Relaxed structures from a DFT study of an adatom of Ru on free-standing monolayer 2H-MoSe2

They can include metastable forms and reference structures, such as a clean host or a free molecule. Learned potentials proposed many of the starting structures, and made any amorphous part.

A slab (Mo36RuSe72), relaxed in HSE06:
109
Lattice="19.6876 0 0 -9.8438 17.05 0 0 0 19" pbc="T T F"
Se -8.106 16.042 7.125
Se 4.832 16.048 7.129
Se 0 1.929 7.244
Se 3.291 1.9 7.216
Se 6.569 1.903 7.201
Se 9.835 1.903 7.199
Se 13.112 1.903 7.213
Se 16.398 1.94 7.235
Se 14.756 4.738 7.248
Se 4.925 4.756 7.224
Se 8.201 4.76 7.217
Se 11.478 4.758 7.221
Se 3.289 7.587 7.245
Se 6.567 7.606 7.24
Se 9.837 7.607 7.239
Se 13.117 7.59 7.242
Se -4.925 10.407 7.239
Se -1.639 10.394 7.236
Se 1.647 10.407 7.242
Se -6.563 13.245 7.241
Se -3.274 13.234 7.213
Se -0.002 13.234 7.214
Se 3.286 13.247 7.243
Se -4.877 16.08 7.194
Se -1.639 16.087 7.194
Se 1.599 16.081 7.193
Se -1.642 4.713 7.278
Se 1.647 4.73 7.252
Se -3.282 7.56 7.252
Se 0.003 7.557 7.255
Se 4.939 10.446 7.255
Se 11.469 10.446 7.252
Se 8.203 10.463 7.269
Se 6.627 13.337 7.338
Se 9.782 13.337 7.338
Se 8.206 16.16 7.346
Mo 0.24 0.007 8.832
Mo 16.177 0.027 8.826
Mo -6.505 17.03 8.84
Mo -3.261 17.046 8.847
Mo -0.017 17.047 8.846
Mo 3.227 17.033 8.839
Mo 1.66 2.824 8.887
Mo 4.936 2.847 8.86
Mo 11.467 2.849 8.857
Mo 14.741 2.833 8.884
Mo 8.202 2.852 8.853
Mo 0.003 5.67 8.914
Mo 3.292 5.688 8.89
Mo 6.565 5.698 8.876
Mo 9.838 5.698 8.875
Mo 13.111 5.692 8.886
Mo 16.401 5.674 8.912
Mo -1.64 8.51 8.898
Mo 1.643 8.519 8.897
Mo 4.927 8.54 8.897
Mo 8.202 8.546 8.899
Mo 11.478 8.541 8.894
Mo 14.764 8.52 8.895
Mo -6.556 11.361 8.896
Mo -3.276 11.354 8.881
Mo -0.002 11.354 8.882
Mo 3.277 11.363 8.899
Mo 6.558 11.395 8.926
Mo 9.851 11.393 8.923
Mo -8.172 14.228 8.904
Mo -4.897 14.198 8.864
Mo -1.639 14.196 8.858
Mo 1.62 14.201 8.865
Mo 4.897 14.231 8.906
Mo -1.649 2.858 8.97
Mo 8.203 14.326 9.048
Ru 8.216 17.046 10.257
Se 3.325 1.871 10.509
Se 6.575 1.892 10.502
Se 9.83 1.893 10.501
Se 13.078 1.876 10.506
Se 1.666 4.721 10.544
Se 4.937 4.732 10.525
Se 8.203 4.737 10.518
Se 11.467 4.734 10.523
Se 14.736 4.728 10.541
Se 3.29 7.579 10.544
Se 6.565 7.583 10.541
Se 9.841 7.583 10.539
Se 13.115 7.581 10.541
Se -4.912 10.416 10.542
Se -1.639 10.413 10.537
Se 1.633 10.416 10.543
Se -6.524 13.261 10.537
Se -3.267 13.255 10.52
Se -0.011 13.257 10.52
Se 3.247 13.265 10.538
Se -8.098 16.1 10.548
Se -4.88 16.098 10.506
Se -1.639 16.098 10.503
Se 1.604 16.101 10.505
Se 4.828 16.11 10.542
Se 0.025 1.916 10.631
Se 16.364 1.916 10.624
Se -1.645 4.768 10.585
Se -3.288 7.576 10.552
Se 0.006 7.574 10.552
Se 4.913 10.427 10.56
Se 8.205 10.432 10.566
Se 11.495 10.427 10.558
Se 6.502 13.277 10.593
Se 9.904 13.275 10.587
Se 8.19 15.493 11.875

A slab (Mo36RuSe72, charge +1, net moment 3 μB), relaxed in HSE06:
109
Lattice="19.6876 0 0 -9.8438 17.05 0 0 0 19" pbc="T T F"
Se 0 1.891 7.144
Se 3.283 1.897 7.105
Se 6.561 1.899 7.088
Se 9.843 1.898 7.078
Se 13.127 1.898 7.087
Se 16.405 1.897 7.104
Se -1.643 4.733 7.102
Se 1.644 4.733 7.103
Se 4.923 4.735 7.092
Se 8.203 4.738 7.081
Se 11.484 4.738 7.079
Se 14.765 4.734 7.09
Se -3.282 7.576 7.083
Se 0.001 7.571 7.09
Se 3.283 7.576 7.086
Se 6.565 7.577 7.084
Se 9.843 7.578 7.082
Se 13.123 7.577 7.081
Se -4.924 10.417 7.081
Se -1.641 10.417 7.08
Se 1.643 10.417 7.081
Se 4.925 10.418 7.085
Se 8.206 10.419 7.093
Se 11.481 10.419 7.091
Se -6.568 13.259 7.098
Se -3.287 13.263 7.084
Se 0.001 13.261 7.078
Se 3.288 13.262 7.086
Se 6.569 13.259 7.101
Se 9.843 13.258 7.106
Se -8.207 16.105 7.141
Se -4.923 16.108 7.096
Se -1.641 16.105 7.078
Se 1.641 16.104 7.078
Se 4.924 16.107 7.097
Se 8.207 16.104 7.142
Mo 6.571 0.002 8.737
Mo 9.844 0.002 8.728
Mo 13.117 0.002 8.737
Mo 8.206 2.845 8.732
Mo 11.482 2.844 8.732
Mo 14.76 2.844 8.749
Mo 3.287 5.689 8.745
Mo 6.566 5.684 8.736
Mo 9.844 5.683 8.732
Mo 13.121 5.684 8.734
Mo 16.401 5.689 8.742
Mo -1.642 8.525 8.734
Mo 1.642 8.525 8.736
Mo 4.924 8.524 8.736
Mo 8.204 8.521 8.737
Mo 11.484 8.521 8.735
Mo 14.764 8.524 8.733
Mo -3.282 11.365 8.731
Mo 0 11.366 8.729
Mo 3.282 11.365 8.734
Mo 6.561 11.359 8.743
Mo 13.128 11.359 8.74
Mo -4.922 14.208 8.744
Mo -1.64 14.21 8.729
Mo 1.64 14.21 8.73
Mo 4.922 14.209 8.746
Mo 0 0 8.793
Mo 3.302 0.014 8.766
Mo 16.386 0.013 8.766
Mo 4.927 2.845 8.751
Mo 1.662 2.851 8.771
Mo 18.026 2.852 8.77
Mo 0 5.682 8.751
Mo 9.844 11.361 8.752
Mo 8.206 14.185 8.77
Mo 11.483 14.185 8.767
Se 3.305 1.906 10.417
Se 6.578 1.896 10.39
Se 9.844 1.895 10.382
Se 13.11 1.897 10.389
Se 16.383 1.906 10.415
Se -0.001 1.965 10.42
Se 4.933 4.746 10.394
Se 8.208 4.737 10.385
Se 11.481 4.737 10.384
Se 14.755 4.746 10.392
Se -1.655 4.763 10.404
Se 1.654 4.763 10.406
Se -3.285 7.586 10.388
Se 0 7.587 10.39
Se 3.285 7.586 10.39
Se 6.564 7.577 10.388
Se 9.845 7.573 10.386
Se 13.124 7.576 10.385
Se -4.916 10.413 10.386
Se -1.639 10.421 10.382
Se 1.639 10.422 10.383
Se 4.916 10.413 10.389
Se 8.199 10.406 10.395
Se 11.49 10.406 10.393
Se -6.544 13.236 10.4
Se 6.545 13.237 10.403
Se 9.845 13.236 10.417
Se -3.273 13.258 10.384
Se 0 13.261 10.379
Se 3.273 13.258 10.386
Se -8.138 16.067 10.416
Se -4.89 16.1 10.399
Se -1.631 16.101 10.382
Se 1.631 16.102 10.383
Se 4.89 16.101 10.4
Se 8.138 16.069 10.418
Ru -9.842 17.045 11.922

A slab (Mo36RuSe72, net moment 2 μB), relaxed in HSE06:
109
Lattice="19.6876 0 0 -9.8438 17.05 0 0 0 19" pbc="T T F"
Se 3.276 1.892 7.238
Se 6.556 1.896 7.207
Se 9.844 1.896 7.193
Se 13.133 1.897 7.207
Se 16.413 1.892 7.238
Se -1.637 4.719 7.227
Se 1.638 4.719 7.226
Se 4.92 4.73 7.207
Se 8.203 4.736 7.193
Se 11.486 4.736 7.193
Se 14.768 4.73 7.207
Se -3.28 7.575 7.195
Se 0 7.567 7.203
Se 3.28 7.575 7.195
Se 6.564 7.578 7.194
Se 9.844 7.579 7.194
Se 13.124 7.578 7.194
Se -4.924 10.422 7.195
Se -1.641 10.419 7.193
Se 1.642 10.419 7.193
Se 4.924 10.422 7.195
Se 8.209 10.425 7.208
Se 11.48 10.425 7.208
Se -6.576 13.273 7.227
Se -3.291 13.267 7.203
Se 0 13.262 7.192
Se 3.291 13.267 7.203
Se 6.577 13.273 7.226
Se 9.844 13.268 7.238
Se -4.938 16.109 7.226
Se -1.643 16.103 7.194
Se 1.644 16.103 7.194
Se 4.939 16.109 7.225
Se 0 1.841 7.328
Se -8.25 16.13 7.328
Se 8.25 16.13 7.327
Mo 9.844 -0.001 8.842
Mo 8.206 2.844 8.846
Mo 11.482 2.844 8.846
Mo 6.566 5.685 8.846
Mo 9.844 5.684 8.842
Mo 13.123 5.685 8.847
Mo -4.921 8.526 8.843
Mo -1.641 8.526 8.846
Mo 1.641 8.526 8.845
Mo 4.921 8.526 8.843
Mo 8.204 8.522 8.847
Mo 11.484 8.522 8.847
Mo -3.28 11.366 8.845
Mo 0 11.367 8.841
Mo 3.281 11.366 8.845
Mo -1.639 14.208 8.845
Mo 1.64 14.209 8.845
Mo 3.302 0.025 8.905
Mo 6.573 0.001 8.855
Mo 13.115 0.001 8.854
Mo 16.385 0.025 8.905
Mo 1.673 2.848 8.905
Mo 4.927 2.845 8.872
Mo 14.762 2.845 8.873
Mo 18.016 2.847 8.906
Mo -3.286 5.692 8.856
Mo 0 5.685 8.87
Mo 3.287 5.692 8.855
Mo -6.558 11.358 8.856
Mo 6.558 11.358 8.855
Mo 9.844 11.362 8.873
Mo -4.921 14.208 8.87
Mo 4.921 14.208 8.869
Mo 8.215 14.178 8.905
Mo 11.473 14.178 8.906
Mo 0 0 9.033
Se 6.58 1.896 10.506
Se 9.844 1.894 10.494
Se 13.108 1.896 10.506
Se 8.207 4.738 10.495
Se 11.481 4.738 10.495
Se 14.756 4.75 10.507
Se -1.659 4.771 10.524
Se 1.66 4.772 10.523
Se 4.932 4.75 10.506
Se -3.284 7.589 10.499
Se 0 7.591 10.503
Se 3.284 7.589 10.498
Se 6.562 7.578 10.494
Se 9.844 7.574 10.495
Se 13.126 7.578 10.495
Se -4.914 10.412 10.499
Se -1.638 10.421 10.494
Se 1.639 10.421 10.494
Se 4.914 10.412 10.498
Se 8.196 10.404 10.507
Se 11.492 10.404 10.507
Se -6.541 13.228 10.524
Se 6.541 13.228 10.523
Se -3.27 13.255 10.502
Se 0 13.259 10.493
Se 3.27 13.255 10.502
Se -4.882 16.102 10.523
Se -1.63 16.1 10.498
Se 1.63 16.1 10.497
Se 4.882 16.102 10.523
Se 3.308 1.91 10.555
Se 16.38 1.91 10.556
Se 9.844 13.231 10.556
Se 0.001 2.067 10.652
Se -8.053 16.017 10.653
Se 8.053 16.018 10.651
Ru 0 0 11.808

A slab (Mo36RuSe72, charge +1, net moment 3 μB), relaxed in rev-vdW-DF2:
109
Lattice="19.8217 0 0 -9.9108 17.1661 0 0 0 19" pbc="T T F"
Se 6.604 1.91 7.14
Se 9.91 1.91 7.13
Se 13.216 1.91 7.14
Se 4.956 4.765 7.141
Se 8.259 4.769 7.129
Se 11.562 4.769 7.129
Se 14.864 4.765 7.141
Se -3.305 7.628 7.133
Se 0 7.62 7.141
Se 3.304 7.628 7.133
Se 6.609 7.629 7.13
Se 9.91 7.629 7.129
Se 13.212 7.628 7.13
Se -4.958 10.49 7.133
Se -1.654 10.49 7.133
Se 1.653 10.49 7.133
Se 4.957 10.49 7.133
Se 8.262 10.491 7.141
Se 11.558 10.491 7.141
Se -3.312 13.356 7.14
Se 0 13.353 7.132
Se 3.311 13.356 7.14
Se -1.653 16.214 7.132
Se 1.652 16.214 7.132
Se -0.001 1.895 7.208
Se 3.305 1.909 7.155
Se 16.516 1.909 7.155
Se -1.655 4.761 7.155
Se 1.654 4.761 7.155
Se 9.91 13.349 7.155
Se -6.615 13.353 7.154
Se 6.614 13.353 7.155
Se -8.271 16.219 7.208
Se -4.961 16.218 7.154
Se 4.96 16.218 7.154
Se 8.27 16.219 7.208
Mo 3.321 0.023 8.847
Mo 6.616 0.004 8.814
Mo 9.91 0.002 8.804
Mo 13.205 0.004 8.814
Mo 16.499 0.022 8.847
Mo 1.68 2.866 8.847
Mo 4.96 2.864 8.825
Mo 8.262 2.865 8.806
Mo 11.559 2.865 8.806
Mo 14.86 2.864 8.826
Mo 18.141 2.866 8.847
Mo -0.001 5.719 8.825
Mo 3.311 5.728 8.815
Mo 6.611 5.723 8.806
Mo 9.91 5.722 8.802
Mo 13.209 5.723 8.806
Mo 16.51 5.728 8.815
Mo -1.654 8.582 8.808
Mo 1.653 8.582 8.808
Mo 4.957 8.582 8.805
Mo 8.26 8.579 8.806
Mo 11.561 8.579 8.806
Mo 14.864 8.582 8.805
Mo -3.306 11.443 8.807
Mo 0 11.444 8.805
Mo 3.305 11.443 8.807
Mo 6.605 11.434 8.815
Mo 9.91 11.438 8.826
Mo 13.215 11.434 8.815
Mo -4.958 14.306 8.824
Mo -1.652 14.307 8.807
Mo 1.651 14.307 8.807
Mo 4.957 14.306 8.824
Mo 8.269 14.278 8.847
Mo 11.552 14.278 8.847
Mo -0.001 0 8.887
Se 3.329 1.922 10.522
Se 6.623 1.912 10.488
Se 9.91 1.909 10.478
Se 13.197 1.912 10.488
Se 16.492 1.922 10.522
Se 0 2.003 10.542
Se -1.67 4.798 10.5
Se 1.669 4.798 10.5
Se 4.967 4.781 10.488
Se 8.263 4.771 10.479
Se 11.558 4.771 10.479
Se 14.854 4.78 10.488
Se -3.309 7.638 10.483
Se 0 7.638 10.485
Se 3.308 7.638 10.483
Se 6.609 7.628 10.479
Se 9.91 7.624 10.479
Se 13.212 7.628 10.479
Se -4.95 10.482 10.483
Se -1.651 10.491 10.479
Se 1.65 10.491 10.479
Se 4.949 10.482 10.483
Se 8.254 10.474 10.488
Se 11.567 10.474 10.488
Se -6.591 13.322 10.5
Se -3.297 13.347 10.485
Se 3.296 13.347 10.485
Se 6.59 13.322 10.5
Se 9.91 13.322 10.522
Se -0.001 13.35 10.479
Se -8.177 16.165 10.542
Se -4.922 16.213 10.5
Se -1.642 16.212 10.482
Se 1.641 16.212 10.483
Se 4.921 16.213 10.5
Se 8.175 16.165 10.542
Ru -0.001 0 11.871

A slab (Mo36RuSe72, net moment 2 μB), relaxed in rev-vdW-DF2:
109
Lattice="19.8217 0 0 -9.9108 17.1661 0 0 0 19" pbc="T T F"
Se 3.299 1.905 7.233
Se 6.6 1.909 7.209
Se 9.91 1.908 7.197
Se 13.221 1.909 7.209
Se 16.522 1.905 7.233
Se -1.649 4.751 7.227
Se 1.648 4.751 7.227
Se 4.953 4.762 7.209
Se 8.258 4.768 7.196
Se 11.563 4.768 7.196
Se 14.868 4.762 7.209
Se -3.302 7.627 7.198
Se 0 7.619 7.208
Se 3.302 7.627 7.199
Se 6.607 7.629 7.197
Se 9.91 7.63 7.196
Se 13.213 7.629 7.197
Se -4.957 10.493 7.198
Se -1.653 10.49 7.199
Se 1.652 10.49 7.199
Se 4.956 10.493 7.198
Se 8.263 10.496 7.209
Se 11.557 10.496 7.209
Se -6.621 13.364 7.227
Se -3.314 13.357 7.208
Se 0 13.352 7.199
Se 3.313 13.357 7.208
Se 6.62 13.364 7.227
Se 9.91 13.356 7.233
Se -4.973 16.218 7.227
Se -1.655 16.213 7.199
Se 1.654 16.212 7.198
Se 4.972 16.218 7.227
Se 0 1.858 7.319
Se -8.302 16.237 7.318
Se 8.301 16.237 7.318
Mo 3.319 0.03 8.925
Mo 6.616 0.001 8.88
Mo 9.91 0 8.869
Mo 13.204 0.001 8.88
Mo 16.502 0.03 8.924
Mo 1.685 2.86 8.925
Mo 4.958 2.863 8.897
Mo 8.261 2.863 8.872
Mo 11.56 2.863 8.872
Mo 14.863 2.863 8.896
Mo 18.136 2.86 8.924
Mo -3.31 5.73 8.879
Mo -0.001 5.721 8.895
Mo 3.309 5.73 8.88
Mo 6.61 5.723 8.872
Mo 9.91 5.722 8.868
Mo 13.211 5.723 8.872
Mo -4.955 8.584 8.869
Mo -1.653 8.584 8.873
Mo 1.652 8.584 8.873
Mo 4.954 8.584 8.869
Mo 8.259 8.58 8.872
Mo 11.562 8.58 8.872
Mo -6.604 11.436 8.88
Mo -3.304 11.443 8.873
Mo 0 11.444 8.871
Mo 3.303 11.443 8.873
Mo 6.603 11.436 8.88
Mo 9.91 11.441 8.896
Mo -4.957 14.306 8.895
Mo -1.651 14.306 8.873
Mo 1.65 14.306 8.873
Mo 4.956 14.306 8.895
Mo 8.277 14.277 8.924
Mo 11.544 14.277 8.924
Mo -0.001 0 9.028
Se 9.91 1.907 10.542
Se 8.262 4.771 10.543
Se 11.559 4.771 10.543
Se -3.307 7.639 10.547
Se 3.306 7.639 10.547
Se 6.607 7.63 10.542
Se 9.91 7.626 10.543
Se 13.214 7.63 10.542
Se -4.95 10.483 10.547
Se -1.651 10.491 10.544
Se 1.65 10.491 10.544
Se 4.949 10.483 10.547
Se 0 13.35 10.545
Se -1.643 16.211 10.547
Se 1.642 16.211 10.547
Se 3.326 1.921 10.604
Se 6.622 1.91 10.554
Se 13.199 1.91 10.553
Se 16.494 1.921 10.603
Se -1.672 4.799 10.568
Se 1.671 4.799 10.568
Se 4.964 4.781 10.554
Se 14.856 4.781 10.553
Se -0.001 7.64 10.551
Se 8.253 10.476 10.554
Se 11.568 10.476 10.553
Se -6.591 13.32 10.568
Se -3.295 13.347 10.552
Se 3.294 13.347 10.551
Se 6.59 13.32 10.568
Se 9.91 13.325 10.603
Se -4.92 16.214 10.568
Se 4.919 16.214 10.568
Se -0.001 2.087 10.716
Se -8.105 16.123 10.716
Se 8.103 16.123 10.716
Ru -0.001 0 11.804

A slab (Mo36RuSe72, charge -1, net moment 1 μB), relaxed in rev-vdW-DF2:
109
Lattice="19.8217 0 0 -9.9108 17.1661 0 0 0 19" pbc="T T F"
Se 3.308 1.91 7.243
Se 6.605 1.909 7.225
Se 9.915 1.907 7.214
Se 13.228 1.904 7.227
Se -1.644 4.749 7.243
Se 1.648 4.754 7.238
Se 4.956 4.765 7.224
Se 8.262 4.77 7.214
Se 11.569 4.768 7.217
Se 14.876 4.756 7.231
Se -3.302 7.626 7.217
Se -0.002 7.618 7.223
Se 3.301 7.628 7.213
Se 6.61 7.633 7.215
Se 9.914 7.636 7.217
Se 13.216 7.63 7.218
Se -4.958 10.494 7.217
Se -1.655 10.488 7.214
Se 1.647 10.487 7.211
Se 4.952 10.492 7.213
Se 8.264 10.504 7.227
Se 11.557 10.505 7.231
Se -0.005 13.349 7.211
Se -6.62 13.367 7.243
Se -3.314 13.356 7.223
Se 3.302 13.351 7.218
Se 6.606 13.359 7.236
Se -4.969 16.216 7.238
Se -1.655 16.211 7.213
Se 1.651 16.209 7.213
Se 4.961 16.208 7.235
Se 0.009 1.857 7.334
Se 16.533 1.899 7.256
Se 9.911 13.369 7.257
Se -8.297 16.245 7.333
Se 8.286 16.228 7.316
Mo 3.33 0.037 8.932
Mo 6.618 -0.001 8.894
Mo 16.491 -0.001 8.936
Mo 1.697 2.865 8.932
Mo 4.964 2.866 8.909
Mo 8.265 2.863 8.887
Mo 11.566 2.86 8.889
Mo 14.869 2.855 8.914
Mo 18.152 2.864 8.941
Mo -3.302 5.729 8.898
Mo 0.001 5.723 8.91
Mo 3.308 5.732 8.894
Mo 6.612 5.726 8.887
Mo 9.915 5.724 8.886
Mo 13.217 5.722 8.891
Mo -4.953 8.585 8.888
Mo -1.652 8.584 8.889
Mo 1.65 8.584 8.887
Mo 4.952 8.584 8.884
Mo 8.26 8.586 8.889
Mo 11.564 8.585 8.891
Mo -6.6 11.442 8.898
Mo -3.303 11.443 8.889
Mo -0.004 11.442 8.884
Mo 3.295 11.44 8.885
Mo 6.595 11.437 8.894
Mo 9.907 11.45 8.914
Mo -4.954 14.306 8.91
Mo -1.652 14.303 8.887
Mo 1.644 14.3 8.885
Mo 4.941 14.297 8.905
Mo 8.244 14.283 8.937
Mo 11.557 14.29 8.942
Mo -0.001 17.163 8.884
Mo 3.291 17.159 8.894
Mo 9.888 17.151 9.024
Se 3.33 1.922 10.614
Se 6.624 1.909 10.567
Se 9.914 1.905 10.557
Se 13.206 1.902 10.569
Se 16.51 1.903 10.611
Se -1.663 4.793 10.586
Se 1.671 4.795 10.582
Se 4.965 4.782 10.567
Se 8.264 4.771 10.557
Se 11.564 4.769 10.559
Se 14.865 4.773 10.57
Se -3.304 7.638 10.565
Se 0 7.639 10.566
Se 3.304 7.638 10.561
Se 6.607 7.633 10.557
Se 9.912 7.63 10.559
Se 13.217 7.631 10.56
Se -4.948 10.486 10.565
Se -1.651 10.491 10.56
Se 1.646 10.489 10.558
Se 4.943 10.483 10.561
Se 8.25 10.486 10.57
Se 11.566 10.487 10.571
Se -6.591 13.33 10.587
Se -3.295 13.347 10.567
Se -0.004 13.347 10.558
Se 3.285 13.341 10.565
Se 6.576 13.322 10.585
Se 9.903 13.347 10.611
Se -4.922 16.216 10.583
Se -1.643 16.209 10.561
Se 1.64 16.205 10.561
Se 4.914 16.201 10.585
Se 0.02 2.067 10.744
Se 8.099 16.12 10.733
Se -8.11 16.15 10.744
Ru 9.884 17.149 11.789

A slab (Mo36RuSe72, charge -2), relaxed in rev-vdW-DF2:
109
Lattice="19.8217 0 0 -9.9108 17.1661 0 0 0 19" pbc="T T F"
Se 6.595 1.904 7.236
Se 9.911 1.905 7.227
Se 13.227 1.904 7.236
Se -1.644 4.764 7.237
Se 1.644 4.765 7.237
Se 4.946 4.759 7.236
Se 8.255 4.766 7.229
Se 11.566 4.766 7.228
Se 14.876 4.759 7.236
Se -3.3 7.631 7.223
Se 0 7.628 7.226
Se 3.3 7.631 7.223
Se 6.606 7.63 7.227
Se 9.911 7.634 7.229
Se 13.216 7.63 7.227
Se -4.952 10.493 7.223
Se -1.65 10.491 7.22
Se 1.65 10.491 7.22
Se 4.952 10.493 7.223
Se 8.262 10.503 7.236
Se 11.56 10.503 7.236
Se 0 13.349 7.22
Se -6.606 13.36 7.237
Se -3.305 13.352 7.226
Se 3.305 13.352 7.226
Se 6.607 13.36 7.237
Se -4.962 16.207 7.238
Se -1.653 16.208 7.223
Se 1.652 16.209 7.223
Se 4.963 16.207 7.237
Se 0 1.873 7.317
Se 3.292 1.901 7.257
Se 16.529 1.901 7.256
Se 9.911 13.365 7.256
Se -8.288 16.229 7.317
Se 8.289 16.23 7.317
Mo 3.33 -0.001 8.934
Mo 16.492 0 8.934
Mo -1.665 2.884 8.934
Mo 1.664 2.885 8.934
Mo 4.952 2.859 8.917
Mo 8.258 2.858 8.899
Mo 11.564 2.858 8.899
Mo 14.87 2.859 8.916
Mo -3.299 5.735 8.901
Mo 0 5.735 8.911
Mo 3.299 5.735 8.902
Mo 6.604 5.723 8.899
Mo 9.911 5.722 8.897
Mo 13.218 5.723 8.899
Mo -4.95 8.586 8.895
Mo -1.65 8.59 8.895
Mo 1.65 8.59 8.895
Mo 4.95 8.586 8.895
Mo 8.257 8.586 8.899
Mo 11.565 8.586 8.899
Mo -6.594 11.441 8.902
Mo -3.297 11.442 8.895
Mo 0 11.444 8.893
Mo 3.296 11.442 8.895
Mo 6.594 11.442 8.902
Mo 9.911 11.448 8.916
Mo -8.244 14.282 8.934
Mo -4.944 14.298 8.911
Mo -1.647 14.3 8.895
Mo 1.647 14.3 8.895
Mo 4.944 14.298 8.911
Mo 8.245 14.283 8.934
Mo -3.295 17.156 8.902
Mo 0 17.16 8.895
Mo 3.294 17.156 8.901
Mo 0 -0.001 8.994
Se 3.301 1.906 10.606
Se 6.609 1.901 10.575
Se 9.911 1.902 10.567
Se 13.212 1.901 10.574
Se 16.52 1.906 10.606
Se -1.658 4.799 10.59
Se 1.658 4.799 10.591
Se 4.951 4.773 10.575
Se 8.258 4.768 10.567
Se 11.564 4.767 10.567
Se 14.87 4.773 10.574
Se -3.301 7.64 10.57
Se 0 7.643 10.573
Se 3.301 7.64 10.57
Se 6.603 7.632 10.567
Se 9.911 7.631 10.567
Se 13.219 7.632 10.567
Se -4.945 10.487 10.57
Se -1.648 10.492 10.568
Se 1.648 10.493 10.568
Se 4.945 10.487 10.57
Se 8.253 10.492 10.575
Se 11.569 10.492 10.575
Se -6.584 13.331 10.591
Se -3.291 13.344 10.573
Se 0 13.347 10.568
Se 3.292 13.345 10.573
Se 6.584 13.331 10.591
Se 9.911 13.354 10.606
Se -4.926 16.203 10.591
Se -1.644 16.205 10.57
Se 1.644 16.205 10.57
Se 4.926 16.203 10.59
Se 0 2.058 10.74
Se -8.129 16.137 10.74
Se 8.128 16.137 10.741
Ru -0.001 0 11.78
